Relaxed surfaces of Mn2CoSn3 (Cmmm)

Miller indices refer to the conventional cell with roughly a = 5.3 Å, b = 9.2 Å, c = 4.5 Å. A slab's termination, or an adsorbate's site, needn't be the most stable one. Unless it was free, the lattice is the bulk crystal's, which may come from another functional.

A (001) slab (2 Co, 4 Mn and 6 Sn atoms, net moment 13 μB), relaxed in RPBE with the first 6 atoms held:
12
Lattice="5.3637 0 0 -2.6426 4.6676 0 0 0 21.0793" pbc="T T F"
Sn 4.033 0.776 5.828
Sn -1.312 3.892 5.828
Co 0 0 8.156
Mn 2.682 0 8.156
Mn -1.321 2.334 8.156
Sn 1.361 2.334 8.156
Sn 4.036 0.774 10.41
Sn -1.315 3.894 10.41
Co 0 0 12.53
Mn 2.682 0 12.774
Mn -1.321 2.334 12.774
Sn 1.361 2.334 13.118

A (001) slab with O added as an adsorbate (6 Co, 12 Mn, 1 O and 18 Sn atoms, net moment 38.6 μB), relaxed in RPBE with the first 18 atoms held:
37
Lattice="-8.0064 4.6676 0 -0.0785 -9.3351 0 0 0 21.0793" pbc="T T F"
Sn -1.391 -5.443 5.828
Sn -4.052 -3.892 5.828
Sn -4.033 -0.776 5.828
Sn -6.694 0.776 5.828
Sn -1.331 0.776 5.828
Sn -6.676 3.892 5.828
Mn -1.4 -7.001 8.156
Mn -5.403 -4.668 8.156
Co -2.721 -4.668 8.156
Mn -0.039 -4.668 8.156
Sn -6.724 -2.334 8.156
Mn -4.042 -2.334 8.156
Sn -1.361 -2.334 8.156
Co -5.364 0 8.156
Mn -2.682 0 8.156
Co 0 0 8.156
Mn -6.685 2.334 8.156
Sn -4.003 2.334 8.156
Sn -1.39 -5.448 10.418
Sn -4.067 -3.905 10.42
Sn -4.029 -0.774 10.418
Sn -6.691 0.796 10.42
Sn -1.321 0.77 10.41
Sn -6.683 3.896 10.397
Co -2.753 -4.705 12.517
Co -5.347 0.047 12.517
Co -0.025 0.015 12.574
Mn -1.338 -7.017 12.801
Mn -5.429 -4.708 12.783
Mn -4.041 -2.363 12.771
Mn -8.02 0.014 12.771
Mn -2.638 -0.046 12.801
Mn -6.662 2.376 12.783
Sn -1.404 -2.424 13.048
Sn -6.667 -2.251 13.048
Sn -3.946 2.3 12.995
O -6.756 3.939 13.845

A (001) slab (6 Co, 12 Mn and 18 Sn atoms, net moment 39.1 μB), relaxed in RPBE with the first 18 atoms held:
36
Lattice="-8.0064 4.6676 0 -0.0785 -9.3351 0 0 0 21.0793" pbc="T T F"
Sn -1.391 -5.443 5.828
Sn -4.052 -3.892 5.828
Sn -4.033 -0.776 5.828
Sn -6.694 0.776 5.828
Sn -1.331 0.776 5.828
Sn -6.676 3.892 5.828
Mn -1.4 -7.001 8.156
Mn -5.403 -4.668 8.156
Co -2.721 -4.668 8.156
Mn -0.039 -4.668 8.156
Sn -6.724 -2.334 8.156
Mn -4.042 -2.334 8.156
Sn -1.361 -2.334 8.156
Co -5.364 0 8.156
Mn -2.682 0 8.156
Co 0 0 8.156
Mn -6.685 2.334 8.156
Sn -4.003 2.334 8.156
Sn -1.396 -5.441 10.41
Sn -4.049 -3.894 10.409
Sn -4.038 -0.772 10.41
Sn -6.691 0.774 10.409
Sn -1.325 0.772 10.406
Sn -6.682 3.896 10.407
Co -2.724 -4.667 12.529
Co -5.365 0.003 12.529
Co -0.002 0.001 12.531
Mn -1.396 -7.001 12.777
Mn -5.403 -4.666 12.774
Mn -4.042 -2.335 12.773
Mn -8.044 0.001 12.773
Mn -2.68 -0.003 12.777
Mn -6.686 2.333 12.774
Sn -6.722 -2.332 13.132
Sn -1.361 -2.337 13.132
Sn -4.003 2.334 13.118
